Relaxed structures from a DFT study of interstitial O near the interface of SiO2 on Si3N4

They can include metastable forms and reference structures, such as a clean host or a free molecule. Learned potentials proposed many of the starting structures, and made any amorphous part.

A periodic cell (H22N162O151Si194, charge -2), relaxed in HSE06:
529
Lattice="11.3 11.3 0 -11.3 11.3 0 0.0291 0.0511 25.4063" pbc="T T T"
O -5.006 10.155 0.14
Si -4.442 8.634 0.242
O 6.286 10.146 0.159
O -2.287 5.912 0.345
N 1.795 6.493 0.346
Si 6.861 8.633 0.266
Si -8.092 9.729 0.31
Si 3.212 9.732 0.322
O 10.495 10.597 0.319
N 1.783 17.777 0.35
N -0.586 7.886 0.427
O -0.833 10.604 0.369
O -2.304 17.218 0.383
N -0.594 19.175 0.445
Si -1.672 2.266 0.691
Si -1.681 13.559 0.732
O 4.997 5.922 0.797
N -7.115 8.371 0.808
N 4.186 8.368 0.828
O 4.994 17.225 0.781
O -0.222 2.964 0.937
N 1.666 9.283 0.881
N 1.667 20.572 0.876
O -0.235 14.267 0.957
Si 1.146 2.039 1.064
N -7.531 11.146 1.087
N 3.767 11.149 1.097
Si 1.131 13.34 1.096
Si -5.17 16.1 1.098
Si 6.127 16.105 1.084
N -3.001 3.114 1.286
Si 3.475 3.847 1.328
Si -5.801 10.913 1.29
Si 5.494 10.916 1.306
N -3.02 14.404 1.31
Si 3.476 15.135 1.331
Si -1.293 6.634 1.4
Si -1.299 17.927 1.44
N -5.045 12.341 1.63
N 6.264 12.342 1.623
O 2.552 2.557 1.673
O 2.55 13.849 1.682
N -6.219 14.819 1.725
N 5.088 14.821 1.72
N -4.679 7.97 1.819
N 6.627 7.972 1.85
N 9.255 12.184 1.808
Si -0.695 11.144 1.931
Si 10.613 11.144 1.881
N -2.05 12.189 1.88
N -0.091 5.535 1.986
Si 1.528 6.16 1.97
N -0.1 16.82 2.008
Si 1.519 17.441 1.975
Si -3.545 12.908 2.102
Si 7.769 12.915 2.07
N 0.671 0.895 2.208
N 2.709 4.978 2.333
N 0.641 12.213 2.256
N 2.71 16.27 2.331
N -4.187 5.3 2.42
Si -6.272 8.414 2.374
Si 5.027 8.42 2.395
N -4.195 16.588 2.445
Si 1.299 9.215 2.589
Si 1.293 20.501 2.576
Si -5.8 13.462 2.73
Si 5.514 13.463 2.728
Si -3.261 3.913 2.803
N -6.109 10.055 2.799
N 5.181 10.06 2.815
Si -3.273 15.201 2.828
N -0.327 21.085 2.843
N -2.149 7.151 2.867
H -1.039 9.058 2.942
N -0.327 9.777 2.885
Si -7.558 11.021 2.886
Si 3.73 11.034 2.903
N -2.154 18.399 2.935
Si -3.904 6.939 2.957
Si -3.906 18.225 2.977
H -1.041 20.378 2.975
N 1.49 7.562 3.077
N 1.467 18.853 3.073
Si -0.317 4.648 3.443
N -4.25 13.859 3.422
N 7.076 13.863 3.396
H 3.624 18.165 3.448
H 3.636 6.873 3.477
N -8.931 10.191 3.51
N 2.34 10.225 3.521
Si -0.328 15.933 3.465
N -7.01 12.565 3.628
N 4.3 12.578 3.624
N 0.866 3.437 3.727
N -1.802 3.893 3.723
N -6.9 7.469 3.668
N 4.416 7.471 3.696
N 0.87 14.743 3.734
N -1.816 15.162 3.741
Si 0.69 1.704 3.828
Si 2.372 4.245 3.844
Si 2.377 15.544 3.847
Si 0.686 13.018 3.884
H -1.573 1.939 4.152
H -1.603 13.117 4.162
N -0.856 1.284 4.426
Si -1.632 6.776 4.506
N -0.136 6.027 4.614
N 6.834 7.328 4.602
N -4.492 7.421 4.565
N -0.828 12.622 4.566
N -0.134 17.304 4.646
Si -1.645 18.013 4.591
N 2.417 5.668 4.728
Si 1.353 6.928 4.726
N 2.427 16.98 4.713
Si 1.343 18.22 4.723
N -9.359 12.444 4.893
N 1.962 12.468 4.9
N 3.422 3.519 4.976
N 3.423 14.825 4.987
N -2.858 5.637 5.051
Si -6.07 7.188 5.148
Si -9.432 10.719 5.101
Si -7.795 13.157 5.102
Si 3.524 13.163 5.117
H 7.498 13.825 5.134
Si 5.247 7.178 5.173
Si 1.872 10.752 5.153
H -3.918 13.816 5.203
N -2.814 16.828 5.21
Si -2.243 4.131 5.447
Si -2.215 15.28 5.489
N 0.301 21.705 5.656
N -2.013 7.828 5.814
N 0.344 10.549 5.846
Si 10.242 11.591 5.75
Si -3.507 6.914 5.906
H 5.647 10.681 5.913
N 8.115 14.126 5.893
N -2.053 19.082 5.884
Si 3.305 4.975 5.958
N 4.865 5.64 6.026
Si -1.022 11.696 5.954
N -3.253 14.011 5.955
Si 3.308 16.285 5.95
N 4.872 16.944 5.996
Si -3.512 18.127 5.969
N 1.849 7.692 6.215
N -8.255 10.141 6.236
N 3.115 10.122 6.157
N -2.41 10.715 6.248
N 8.886 10.668 6.222
N 1.832 19.002 6.203
H -0.264 16.101 6.325
H -5.786 10.645 6.424
H -0.51 5.183 6.463
N -6.282 8.251 6.532
N 5.058 8.257 6.539
N 4.211 12.765 6.637
N -0.962 15.424 6.602
N -1.162 4.45 6.697
Si 4.499 11.058 6.734
N -7.146 12.828 6.672
Si -7.976 8.516 6.789
Si 3.358 8.528 6.783
Si -1.984 9.13 6.877
Si -2.077 20.415 6.91
Si -7.05 11.129 6.972
N -0.614 0.843 7.283
N 2.239 16.468 7.326
N 2.27 5.139 7.356
N -4.309 6.538 7.357
Si 7.489 13.79 7.443
Si -5.515 16.548 7.446
Si 5.793 16.537 7.418
N -4.326 17.849 7.424
Si 0.303 21.936 7.365
N -3.678 9.12 7.59
Si 0.334 10.759 7.575
Si 7.838 10.979 7.646
N -0.667 12.154 7.575
N 6.777 12.271 7.598
Si -3.819 13.778 7.559
N -5.241 14.824 7.65
Si 1.822 6.762 7.729
N 7.614 9.2 7.7
Si -3.439 10.842 7.659
N 6.09 14.836 7.654
Si 1.802 18.085 7.729
Si -5.01 8.101 7.811
Si 6.291 8.142 7.862
N -4.561 12.163 7.897
N -0.551 9.277 7.957
N -0.598 20.6 7.961
N -9.721 11.509 8.126
Si 4.811 13.68 8.065
Si -6.632 13.837 8.084
Si -0.931 14.921 8.215
N 0.544 3.153 8.255
Si -1.082 3.824 8.251
N 3.185 7.626 8.303
N 4.372 10.489 8.345
N 1.741 11.432 8.305
N 3.137 18.986 8.319
Si 0.465 1.489 8.391
N -2.346 13.955 8.438
N 0.709 14.332 8.387
N -2.376 2.732 8.462
Si 1.928 4.04 8.615
Si 2.041 15.357 8.603
N -7.13 10.855 8.696
N 3.401 14.435 8.794
N 4.9 16.864 8.823
N 4.877 5.478 8.859
N 0.526 6.859 8.886
N -8.065 14.362 8.863
N 0.549 18.247 8.912
N -2.513 10.958 9.077
N 8.724 11.203 9.122
Si 1.04 12.813 9.085
Si 2.802 10.442 9.206
Si -5.668 11.672 9.237
Si -1.719 12.479 9.186
Si 0.183 8.51 9.268
Si 0.202 19.893 9.283
N -5.697 8.161 9.431
Si -8.755 10.971 9.41
Si 4.293 18.326 9.422
Si 4.293 6.952 9.455
N 5.63 8.049 9.506
Si 9.324 12.76 9.533
N -1.004 16.062 9.527
N -1.131 4.847 9.633
H -6.046 16.21 9.607
H 5.225 16.267 9.572
Si 5.024 11.306 9.715
N 4.974 12.97 9.696
N -6.237 13.158 9.714
N 1.687 9.282 9.774
N 1.655 20.845 9.846
N -0.289 1.235 9.941
N -0.264 12.247 10.024
H -1.843 15.971 10.079
N 1.803 16.196 10.114
N 1.681 4.801 10.159
Si 0.216 5.707 10.205
Si 0.275 16.997 10.156
H -1.879 4.625 10.273
N -4.868 10.656 10.29
N 6.37 10.545 10.367
Si -7.776 13.582 10.4
Si 3.513 13.711 10.376
O 3.633 10.91 10.549
Si -3.244 11.184 10.58
Si 7.916 11.217 10.613
N -8.948 12.292 10.648
N 1.951 13.018 10.637
N -2.77 12.817 10.746
Si -5.442 9.146 10.816
N -0.405 8.665 10.884
Si 5.935 8.982 10.914
N 8.362 12.905 10.944
N -0.413 19.951 10.885
N 3.907 17.83 11.034
H -2.488 18.262 11.027
N 3.846 6.437 11.051
H -2.52 7.036 11.069
Si 0.596 0.845 11.333
Si 2.887 4.992 11.349
Si 2.983 16.361 11.333
Si 1.187 9.202 11.406
Si 1.15 20.5 11.443
Si 0.582 12.248 11.459
N -7.672 14.753 11.71
N 3.797 14.864 11.674
Si -1.321 18.782 11.748
N -0.143 6.243 11.844
Si -1.333 7.538 11.771
N -0.107 17.514 11.805
O -4.271 8.739 11.905
O 7.165 8.665 11.947
N -6.835 9.187 11.902
N 4.603 8.984 12.04
N 8.683 10.77 12.146
N -10.391 10.667 12.248
N 1.051 10.708 12.194
N -2.621 10.78 12.171
Si -7.528 7.658 12.312
Si -2.263 12.518 12.319
Si 3.757 7.546 12.368
N 2.041 8.014 12.407
Si 9.043 12.465 12.427
N 2.036 19.32 12.389
N -0.55 1.594 12.56
N -0.583 12.93 12.613
O 2.205 5.408 12.779
O 2.269 16.728 12.763
Si 1.14 6.625 12.93
Si -3.867 9.961 12.946
Si 1.165 17.903 12.903
Si 7.49 9.922 12.979
N -5.227 11.07 13.007
O -5.704 15.997 12.965
O 5.673 16.047 12.991
N 6.108 11.01 13.053
Si -6.816 14.816 13.246
Si 4.571 14.849 13.235
N -1.666 8.181 13.325
Si 4.657 10.152 13.332
Si -6.695 10.255 13.294
N -1.679 19.393 13.315
H -1.131 9.028 13.48
O 3.319 11.043 13.539
O -8.065 11.101 13.503
O -3.318 13.03 13.492
H -1.078 20.179 13.536
O 8.034 12.914 13.647
O -5.972 13.507 13.591
O 5.415 13.526 13.581
Si 1.738 10.738 13.745
N 4.604 6.949 13.84
N -6.627 7.08 13.762
Si -9.631 10.741 13.761
Si -5.271 5.997 13.94
O -3.823 6.778 13.923
Si 6.508 12.418 13.94
Si -4.793 12.472 13.881
O -3.879 18.027 13.936
Si -5.312 17.208 13.963
Si 0.077 1.877 14.099
Si 0.072 13.186 14.133
O 1.13 3.092 14.192
O 1.107 14.42 14.247
O 0.844 6.888 14.52
Si -2.872 7.985 14.516
O 0.969 11.897 14.539
O 0.85 18.17 14.491
Si -2.887 19.21 14.512
O 3.554 3.733 14.605
N 7.625 9.439 14.641
N -3.718 9.478 14.61
O -10.389 11.878 14.587
O 3.586 15.012 14.577
O 1.468 9.449 14.665
O 1.451 20.735 14.661
N 4.901 9.491 14.929
N -6.438 9.586 14.892
O -1.077 2.132 15.182
Si -6.776 7.961 15.242
O -1.091 13.379 15.215
Si 4.517 7.883 15.287
Si 2.2 3.294 15.402
O -5.102 5.217 15.365
Si 1.517 8.05 15.448
O -4.842 11.876 15.413
Si 2.238 14.593 15.403
O -5.088 16.409 15.369
Si 1.519 19.326 15.427
O 6.407 11.819 15.465
Si -4.984 10.242 15.583
Si 6.329 10.176 15.619
O 3.046 18.981 15.807
O 3.031 7.683 15.87
O -2.193 7.812 15.975
O -2.19 19.027 15.961
O -8.911 13.184 16.238
O 2.421 13.176 16.235
O 1.499 4.372 16.445
O -5.694 7.446 16.367
O 5.623 7.359 16.381
O 1.566 15.672 16.475
Si -4.979 6.027 16.747
Si -4.959 17.241 16.742
Si -1.074 1.984 16.778
O -0.823 5.817 16.837
Si -1.05 13.253 16.809
O -0.786 17.077 16.843
O 0.799 8.264 16.877
O 0.819 19.531 16.866
Si -2.006 6.837 17.244
O -5.101 10.028 17.206
O 6.213 9.969 17.244
O -2.533 12.826 17.214
O 8.744 12.84 17.17
Si -1.994 18.069 17.24
O 0.075 0.974 17.276
O 0.105 12.237 17.273
Si 0.181 4.675 17.381
O -3.489 6.169 17.373
Si -9.62 12.197 17.363
Si 1.712 12.192 17.362
Si 0.232 15.95 17.396
O -3.465 17.374 17.361
O -0.754 3.377 17.492
O -9.348 10.574 17.48
O 1.995 10.573 17.487
O -0.689 14.642 17.508
O -5.82 16.421 17.793
O 5.482 16.459 17.782
Si 1.233 9.256 18.094
Si 1.213 20.54 18.083
O -6.594 14.081 18.402
O 4.7 14.106 18.398
Si -5.442 10.783 18.6
Si 5.858 10.773 18.608
Si -3.311 13.094 18.587
Si 7.981 13.096 18.556
O -4.002 14.557 18.623
O 7.29 14.562 18.601
O -1.62 7.54 18.668
O 4.403 11.469 18.747
O 6.843 12.014 18.736
O -9.025 12.861 18.721
O 2.285 12.872 18.722
O -1.635 18.798 18.66
O -0.209 20.983 18.729
O -0.174 9.715 18.763
O -6.907 11.454 18.754
O -4.461 12.023 18.759
Si -5.483 15.2 18.771
Si 5.817 15.226 18.751
O 0.569 5.074 18.884
O 0.586 16.363 18.904
Si -7.466 12.929 19.134
Si 3.844 12.944 19.133
O 2.111 8.391 19.181
O 2.088 19.689 19.184
Si -1.321 20.132 19.545
Si -1.299 8.867 19.56
O 9.059 12.801 19.715
O -2.715 9.601 19.786
O 8.562 9.561 19.781
O -2.239 12.812 19.75
O -5.242 9.831 19.905
O 6.04 9.84 19.929
O 3.844 6.561 20.224
O -5.551 15.908 20.215
O 5.75 15.922 20.2
O 3.825 17.854 20.218
Si 0.73 4.964 20.482
Si 2.508 7.467 20.472
Si 0.729 16.254 20.504
Si 2.492 18.762 20.473
O 1.836 3.807 20.71
O -7.392 13.394 20.679
O 3.914 13.396 20.683
O 1.831 15.096 20.74
O 1.312 6.433 20.898
Si -3.923 9.845 20.852
Si 7.37 9.834 20.858
O 1.302 17.728 20.915
Si 4.839 5.607 21.101
O -0.689 8.761 21.073
Si 4.83 16.907 21.091
O -0.697 20.04 21.053
Si 8.972 12.284 21.244
O -0.651 4.541 21.276
Si -2.332 12.293 21.277
O -0.654 15.835 21.297
Si 3.121 3.237 21.506
O -3.634 11.321 21.511
O 7.671 11.317 21.495
Si 3.124 14.527 21.523
O -1.056 11.374 21.633
O 10.238 11.354 21.61
O 2.864 8.453 21.718
O 2.854 19.747 21.718
O 3.979 4.535 21.965
O -5.525 6.539 21.984
O 5.789 6.527 22.001
O -4.04 8.706 21.996
O 7.255 8.705 22.013
O 8.963 13.7 22.035
O 3.986 15.829 21.964
O -2.349 13.705 22.073
Si -0.47 21.248 22.142
Si -0.452 9.972 22.157
O 1.128 10.274 22.375
O 1.107 21.555 22.371
Si -1.265 3.554 22.452
Si -1.263 14.852 22.48
O -8.656 13.763 22.813
O 2.65 13.753 22.834
Si -4.502 7.407 22.875
Si 6.804 7.403 22.895
O -0.019 2.698 22.996
Si 2.189 9.206 22.97
O -0.02 13.985 23.012
Si 2.172 20.496 22.969
O -3.224 6.489 23.27
O -3.214 17.791 23.293
O -1.158 9.495 23.521
O -1.181 20.756 23.501
Si 1.399 2.954 23.686
O -1.986 4.339 23.67
O 1.448 4.632 23.748
Si 1.399 14.239 23.705
O -1.971 15.643 23.705
O 1.267 8.153 23.792
O 1.445 15.919 23.756
O 1.255 19.444 23.799
O 3.676 6.552 24.015
O 3.663 17.847 24.011
O -8.094 9.82 24.061
O 3.221 9.818 24.071
Si -2.976 5.37 24.431
N -5.201 7.797 24.386
N 6.108 7.791 24.409
Si -2.97 16.673 24.458
Si 2.533 5.518 24.588
Si 2.529 16.807 24.593
H -1.761 1.845 24.72
H -1.775 13.114 24.769
O 1.493 1.9 24.909
O 1.477 13.194 24.937
O -4.383 4.773 25.015
O -4.38 16.07 25.031
Si -6.603 7.17 25.134
Si -1.351 9.29 25.108
Si -1.35 20.575 25.098
O 3.343 4.247 25.185
Si 4.7 7.17 25.151
O 3.344 15.537 25.187
O -2.872 8.892 25.334
Si 1.069 8.008 25.387
O 8.429 8.902 25.359
Si 1.06 19.294 25.394
